Relaxed structures from a DFT study of MoO2Cl2 adsorbed on hydroxylated monoclinic HfO2(-111), with 2.3 terminal OH and 2.3 bridging OH per nm²

They can include metastable forms and reference structures, such as a clean host or a free molecule. Learned potentials proposed many of the starting structures, and made any amorphous part.

A slab (Cl2H12Hf36MoO80), relaxed in r2SCAN+rVV10 with the first 45 atoms held:
131
Lattice="11.8704 0 0 -4.9449 11.0328 0 0 0 32" pbc="T T F"
H 5.751 0.775 5.004
H 0.148 4.439 5
H 6.411 8.122 5.001
O 6.536 0.742 5.556
O 0.933 4.409 5.553
O 7.196 8.091 5.554
H 7.313 2.317 5.789
H 1.708 5.995 5.787
H -3.897 9.674 5.787
O 7.827 3.063 6.194
O 2.221 6.74 6.193
O -3.384 10.418 6.194
O 10.59 0.437 6.717
O 4.985 4.115 6.717
O -0.62 7.793 6.717
O 4.18 0.523 6.891
O -1.425 4.201 6.891
O 4.84 7.878 6.891
O 1.743 1.992 7.309
Hf 9.5 2.307 7.263
O 8.008 5.67 7.308
Hf 3.895 5.984 7.263
O 2.403 9.348 7.307
Hf -1.71 9.662 7.263
Hf 6.26 0.164 7.485
O 8.253 0.694 7.528
Hf 3.756 2.563 7.468
Hf 0.655 3.841 7.484
O 2.648 4.372 7.528
Hf -1.849 6.241 7.467
Hf 6.92 7.519 7.484
O -2.957 8.05 7.527
Hf 4.416 9.918 7.467
Hf 0.508 0.409 7.787
Hf 6.774 4.087 7.787
Hf 1.168 7.764 7.787
O 5.817 2.115 8.188
O 0.213 5.793 8.187
O 6.478 9.47 8.187
O -0.555 2.245 8.378
O 5.71 5.923 8.378
O 0.104 9.6 8.378
O 8.502 3.201 8.729
O 2.897 6.879 8.728
O -2.708 10.556 8.728
O 3.703 2.778 9.424
O -1.903 6.463 9.434
O 4.369 10.14 9.437
O 6.615 0.143 9.797
O 1.008 3.824 9.784
O 7.293 7.525 9.796
O 0.208 0.291 9.948
O 6.468 3.983 9.942
O 0.864 7.668 9.946
Hf 5.498 1.976 10.286
Hf -0.118 5.661 10.306
Hf 6.149 9.333 10.286
Hf -0.272 2.281 10.549
Hf 6.006 5.974 10.539
O 4.874 7.771 10.546
O 4.219 0.411 10.578
O -1.385 4.084 10.578
Hf 0.388 9.644 10.596
O 9.63 1.667 10.69
Hf 8.512 3.488 10.744
O 4.044 5.359 10.725
Hf 2.904 7.179 10.746
O -1.588 9.043 10.721
Hf -2.684 10.865 10.752
Hf 8.356 0.119 11.002
Hf 2.752 3.802 10.964
Hf -2.817 7.455 11.007
O 1.768 1.8 11.348
O 8.046 5.477 11.341
O 2.429 9.156 11.356
O 7.229 1.948 11.497
O 1.634 5.64 11.488
O -3.978 9.312 11.557
O 4.502 2.918 11.833
O -1.066 6.638 11.861
O 5.201 10.291 11.872
O 6.066 6.417 12.547
O -0.278 2.562 12.578
O 0.392 9.972 12.634
O 8.852 3.502 12.873
O 3.232 7.203 12.905
O -2.355 10.911 12.945
O 8.039 0.02 13.104
O 2.43 3.705 13.051
O -3.141 7.348 13.135
Hf 1.477 1.714 13.494
Hf 7.774 5.368 13.46
Hf 2.13 9.045 13.488
O 6.46 3.858 13.632
Hf -3.619 9.333 13.7
Hf 7.635 2.018 13.803
Hf 4.492 3.276 13.77
O 0.01 5.035 13.771
Hf 1.993 5.615 13.805
Hf 5.146 10.57 13.825
O 0.253 0.112 13.937
Hf -1.087 6.792 13.905
O 5.659 1.494 13.982
Hf 5.009 7.159 14.03
O 0.92 7.44 13.952
O 6.325 8.772 13.985
Hf -1.269 3.432 14.082
Hf -0.575 10.979 14.187
O 9.693 1.504 14.403
O 4.086 5.277 14.411
O -1.558 8.941 14.428
O 3.255 1.77 14.525
O -2.347 5.244 14.531
O 3.93 9.003 14.557
O 0.434 2.694 15.108
O 6.652 6.265 15.112
O 1.201 10.068 15.058
H 0.951 3.441 15.513
O 7.704 2.777 15.664
O 1.734 4.994 15.716
H 6.504 5.579 15.773
O -3.522 8.99 15.815
H 1.231 9.804 15.989
O -1.15 7.215 16.068
O -1.194 10.575 16.167
H 8.278 2.375 16.321
H 2.493 4.975 16.304
H 7.638 8.838 16.445
Mo -1.596 8.856 16.511
Cl 0.337 8.872 17.879
Cl -2.821 8.676 18.457

A slab (Cl2H12Hf36MoO80), relaxed in r2SCAN+rVV10 with the first 45 atoms held:
131
Lattice="11.8704 0 0 -4.9449 11.0328 0 0 0 32" pbc="T T F"
H 5.751 0.775 5.004
H 0.148 4.439 5
H 6.411 8.122 5.001
O 6.536 0.742 5.556
O 0.933 4.409 5.553
O 7.196 8.091 5.554
H 7.313 2.317 5.789
H 1.708 5.995 5.787
H -3.897 9.674 5.787
O 7.827 3.063 6.194
O 2.221 6.74 6.193
O -3.384 10.418 6.194
O 10.59 0.437 6.717
O 4.985 4.115 6.717
O -0.62 7.793 6.717
O 4.18 0.523 6.891
O -1.425 4.201 6.891
O 4.84 7.878 6.891
O 1.743 1.992 7.309
Hf 9.5 2.307 7.263
O 8.008 5.67 7.308
Hf 3.895 5.984 7.263
O 2.403 9.348 7.307
Hf -1.71 9.662 7.263
Hf 6.26 0.164 7.485
O 8.253 0.694 7.528
Hf 3.756 2.563 7.468
Hf 0.655 3.841 7.484
O 2.648 4.372 7.528
Hf -1.849 6.241 7.467
Hf 6.92 7.519 7.484
O -2.957 8.05 7.527
Hf 4.416 9.918 7.467
Hf 0.508 0.409 7.787
Hf 6.774 4.087 7.787
Hf 1.168 7.764 7.787
O 5.817 2.115 8.188
O 0.213 5.793 8.187
O 6.478 9.47 8.187
O -0.555 2.245 8.378
O 5.71 5.923 8.378
O 0.104 9.6 8.378
O 8.502 3.201 8.729
O 2.897 6.879 8.728
O -2.708 10.556 8.728
O 3.707 2.765 9.438
O -1.909 6.44 9.426
O 4.353 10.129 9.439
O 6.628 0.16 9.805
O 1.003 3.813 9.789
O 7.27 7.501 9.784
O 0.201 0.31 9.941
O 6.476 3.964 9.948
O 0.869 7.662 9.936
Hf 5.498 1.974 10.296
Hf -0.114 5.653 10.287
Hf 6.14 9.34 10.309
Hf 6 5.952 10.538
Hf 0.394 9.644 10.537
O 4.223 0.42 10.593
Hf -0.276 2.28 10.587
O -1.384 4.091 10.62
O 4.882 7.758 10.606
O 9.613 1.678 10.689
O 4.027 5.34 10.669
Hf 2.908 7.156 10.747
O -1.579 9.052 10.677
Hf -2.706 10.862 10.748
Hf 8.521 3.494 10.754
Hf 8.389 0.096 11.023
Hf 2.753 3.789 10.981
Hf -2.85 7.494 10.962
O 1.757 1.804 11.362
O 8.047 5.466 11.351
O 2.434 9.143 11.364
O 1.623 5.613 11.48
O -3.975 9.325 11.486
O 7.236 1.947 11.57
O -1.047 6.706 11.815
O 4.556 2.962 11.87
O 5.198 10.326 11.868
O -0.326 2.522 12.627
O 5.988 6.204 12.562
O 0.405 9.969 12.567
O 3.195 7.13 12.881
O -2.396 10.884 12.912
O 8.84 3.518 12.957
O -3.181 7.386 13.036
O 2.435 3.671 13.076
O 3.124 11.024 13.161
Hf 1.441 1.688 13.504
Hf 7.741 5.385 13.493
Hf 2.134 9.001 13.479
O -0.007 5.107 13.736
Hf 7.613 1.963 13.763
Hf 4.493 3.218 13.823
Hf 1.99 5.595 13.804
Hf -1.105 6.951 13.766
O 6.264 8.719 13.756
Hf -3.617 9.292 13.806
O 5.653 1.418 13.94
Hf 5.168 10.477 13.918
O 0.245 0.083 14.001
O 6.527 3.779 13.991
Hf 5 7.103 14.037
O 0.909 7.459 13.959
Hf -0.606 10.833 14.036
Hf -1.252 3.581 14.148
O 4.074 5.222 14.424
O -1.526 8.96 14.399
O 9.681 1.571 14.548
O 3.267 1.663 14.55
O -2.335 5.467 14.472
O 3.885 8.874 14.499
O 0.493 2.758 15.051
O 6.699 6.38 15.083
O 1.074 9.996 15.106
H 7.211 7.133 15.491
H 0.983 3.453 15.553
H 1.641 10.62 15.579
O 1.709 5.085 15.742
O -3.875 8.649 15.709
O 7.641 1.482 15.855
O 4.95 10.573 16.11
H 2.467 5.093 16.331
H -3.121 8.631 16.303
H 6.961 1.653 16.515
Cl 9.691 3.636 16.627
Mo 9.583 1.148 16.717
Cl -0.222 1.341 17.69
O 8.651 0.93 18.097

A slab (Cl2H12Hf36MoO80), relaxed in r2SCAN+rVV10 with the first 45 atoms held:
131
Lattice="11.8704 0 0 -4.9449 11.0328 0 0 0 32" pbc="T T F"
H 5.751 0.775 5.004
H 0.148 4.439 5
H 6.411 8.122 5.001
O 6.536 0.742 5.556
O 0.933 4.409 5.553
O 7.196 8.091 5.554
H 7.313 2.317 5.789
H 1.708 5.995 5.787
H -3.897 9.674 5.787
O 7.827 3.063 6.194
O 2.221 6.74 6.193
O -3.384 10.418 6.194
O 10.59 0.437 6.717
O 4.985 4.115 6.717
O -0.62 7.793 6.717
O 4.18 0.523 6.891
O -1.425 4.201 6.891
O 4.84 7.878 6.891
O 1.743 1.992 7.309
Hf 9.5 2.307 7.263
O 8.008 5.67 7.308
Hf 3.895 5.984 7.263
O 2.403 9.348 7.307
Hf -1.71 9.662 7.263
Hf 6.26 0.164 7.485
O 8.253 0.694 7.528
Hf 3.756 2.563 7.468
Hf 0.655 3.841 7.484
O 2.648 4.372 7.528
Hf -1.849 6.241 7.467
Hf 6.92 7.519 7.484
O -2.957 8.05 7.527
Hf 4.416 9.918 7.467
Hf 0.508 0.409 7.787
Hf 6.774 4.087 7.787
Hf 1.168 7.764 7.787
O 5.817 2.115 8.188
O 0.213 5.793 8.187
O 6.478 9.47 8.187
O -0.555 2.245 8.378
O 5.71 5.923 8.378
O 0.104 9.6 8.378
O 8.502 3.201 8.729
O 2.897 6.879 8.728
O -2.708 10.556 8.728
O 3.706 2.761 9.433
O -1.909 6.463 9.433
O 4.362 10.121 9.434
O 6.615 0.165 9.793
O 1.004 3.815 9.787
O 7.284 7.505 9.793
O 0.2 0.295 9.938
O 6.479 3.974 9.945
O 0.861 7.664 9.943
Hf 5.488 1.976 10.29
Hf -0.127 5.672 10.312
Hf 6.165 9.326 10.297
Hf -0.274 2.275 10.541
Hf 6.005 5.962 10.547
O 4.216 0.418 10.599
O -1.386 4.086 10.589
O 4.89 7.769 10.602
Hf 0.39 9.644 10.578
O 9.608 1.682 10.671
Hf 8.52 3.51 10.744
O 4.032 5.353 10.672
Hf 2.908 7.172 10.742
O -1.571 9.041 10.719
Hf -2.7 10.845 10.757
Hf 8.367 0.106 10.974
Hf 2.755 3.799 10.962
Hf -2.829 7.467 11.018
O 2.431 9.155 11.334
O 1.757 1.787 11.351
O 8.042 5.481 11.364
O 1.645 5.625 11.466
O -3.967 9.307 11.514
O 7.227 1.949 11.553
O 5.204 10.363 11.842
O 4.564 2.982 11.855
O -1.09 6.634 11.863
O -0.318 2.523 12.576
O 5.997 6.216 12.575
O 0.423 10.014 12.607
O 8.816 3.52 12.893
O 3.249 7.206 12.893
O 2.409 3.681 13.03
O -2.402 10.885 12.952
O -3.153 7.352 13.139
O 3.087 11.012 13.093
Hf 1.446 1.696 13.489
Hf 7.74 5.37 13.517
Hf 2.133 9.015 13.467
Hf 7.612 1.946 13.706
O -0.018 5.048 13.743
Hf 1.983 5.595 13.749
O 0.908 7.414 13.659
O 6.243 8.75 13.694
Hf 4.497 3.251 13.803
Hf -3.634 9.295 13.846
Hf 5.148 10.551 13.805
O 5.65 1.405 13.938
Hf -1.115 6.864 13.908
O 0.219 0.106 14.002
O 6.537 3.77 14.002
Hf 5.012 7.152 14.038
Hf -1.263 3.476 14.059
Hf -0.639 10.888 14.109
O 4.073 5.242 14.372
O 9.579 1.574 14.459
O 3.241 1.751 14.476
O -1.564 8.986 14.503
O -2.362 5.285 14.585
O 3.918 9.013 14.573
O 0.415 2.714 15.092
O 6.687 6.393 15.094
O 0.953 9.645 15.133
H 0.937 3.465 15.489
H 7.184 7.153 15.509
O 1.737 4.993 15.67
O 7.852 8.716 15.728
O 7.356 1.465 15.903
O -0.26 7.146 15.923
H 6.536 1.037 16.211
H 2.511 4.968 16.237
H 8.104 1.143 16.417
H -3.349 8.734 16.427
Mo 0.023 8.752 16.552
Cl 4.329 0.212 16.737
O 1.265 8.578 17.658
Cl -1.802 8.652 18.02

A slab (Cl2H12Hf36MoO80), relaxed in r2SCAN+rVV10 with the first 45 atoms held:
131
Lattice="11.8704 0 0 -4.9449 11.0328 0 0 0 32" pbc="T T F"
H 5.751 0.775 5.004
H 0.148 4.439 5
H 6.411 8.122 5.001
O 6.536 0.742 5.556
O 0.933 4.409 5.553
O 7.196 8.091 5.554
H 7.313 2.317 5.789
H 1.708 5.995 5.787
H -3.897 9.674 5.787
O 7.827 3.063 6.194
O 2.221 6.74 6.193
O -3.384 10.418 6.194
O 10.59 0.437 6.717
O 4.985 4.115 6.717
O -0.62 7.793 6.717
O 4.18 0.523 6.891
O -1.425 4.201 6.891
O 4.84 7.878 6.891
O 1.743 1.992 7.309
Hf 9.5 2.307 7.263
O 8.008 5.67 7.308
Hf 3.895 5.984 7.263
O 2.403 9.348 7.307
Hf -1.71 9.662 7.263
Hf 6.26 0.164 7.485
O 8.253 0.694 7.528
Hf 3.756 2.563 7.468
Hf 0.655 3.841 7.484
O 2.648 4.372 7.528
Hf -1.849 6.241 7.467
Hf 6.92 7.519 7.484
O -2.957 8.05 7.527
Hf 4.416 9.918 7.467
Hf 0.508 0.409 7.787
Hf 6.774 4.087 7.787
Hf 1.168 7.764 7.787
O 5.817 2.115 8.188
O 0.213 5.793 8.187
O 6.478 9.47 8.187
O -0.555 2.245 8.378
O 5.71 5.923 8.378
O 0.104 9.6 8.378
O 8.502 3.201 8.729
O 2.897 6.879 8.728
O -2.708 10.556 8.728
O 3.696 2.777 9.439
O -1.898 6.436 9.429
O 4.359 10.114 9.436
O 6.608 0.153 9.793
O 1.018 3.825 9.797
O 7.271 7.519 9.793
O 0.203 0.289 9.94
O 6.468 3.983 9.947
O 0.862 7.65 9.938
Hf 5.479 1.996 10.319
Hf -0.097 5.643 10.293
Hf 6.141 9.334 10.292
Hf -0.263 2.278 10.549
Hf 0.389 9.635 10.54
O 4.216 0.412 10.601
O -1.373 4.086 10.62
Hf 5.988 5.966 10.59
O 4.878 7.771 10.615
O 9.627 1.67 10.664
Hf 8.515 3.477 10.738
O 4.028 5.365 10.704
O -1.601 9.036 10.661
Hf -2.696 10.862 10.742
Hf 2.906 7.176 10.756
Hf 8.352 0.12 10.98
Hf 2.779 3.783 11.02
Hf -2.839 7.467 10.954
O 1.755 1.787 11.349
O 8.065 5.468 11.309
O 2.412 9.156 11.345
O 7.237 1.962 11.505
O 1.647 5.627 11.514
O -3.99 9.302 11.548
O -1.049 6.686 11.828
O 4.536 2.978 11.88
O 5.218 10.337 11.865
O -0.313 2.498 12.585
O 6.06 6.287 12.616
O 0.334 9.87 12.572
O 8.799 3.528 12.914
O 3.189 7.252 12.944
O -2.416 10.866 12.887
O 8.005 0.009 13.044
O 2.374 3.599 13.105
O -3.171 7.331 13.064
Hf 7.793 5.365 13.41
Hf 1.45 1.668 13.511
Hf 2.1 9.056 13.503
O 5.585 1.38 13.747
O -0.01 5.051 13.702
Hf -3.623 9.284 13.699
Hf 7.583 1.905 13.82
Hf 1.993 5.594 13.793
Hf -1.085 6.882 13.785
Hf 5.146 10.593 13.821
Hf 4.43 3.178 13.92
O 6.289 8.715 13.939
O 0.258 0.057 14.04
O 6.521 3.804 14.015
O 0.894 7.44 14.004
Hf -1.262 3.47 14.051
O 4.066 5.209 14.123
Hf 4.913 7.182 14.136
Hf -0.612 10.825 14.053
O 9.652 1.561 14.398
O -1.636 8.927 14.444
O -2.316 5.37 14.536
O 3.898 9.117 14.49
O 3.213 1.584 14.587
O 0.402 2.702 15.099
O 1.031 10.036 15.088
O 6.737 6.112 15.181
H 0.944 3.434 15.506
H 1.576 10.783 15.499
O 7.293 1.124 15.675
O 1.75 4.941 15.685
O -3.826 8.597 15.864
H 7.452 7.827 15.954
O 5.051 3.511 16.092
H -2.969 8.365 16.244
H 8.015 1.188 16.305
O 7.856 3.742 16.313
Mo 6.404 4.609 16.259
H 2.477 5.054 16.308
Cl 4.249 6.961 16.521
Cl 6.431 5.331 18.404
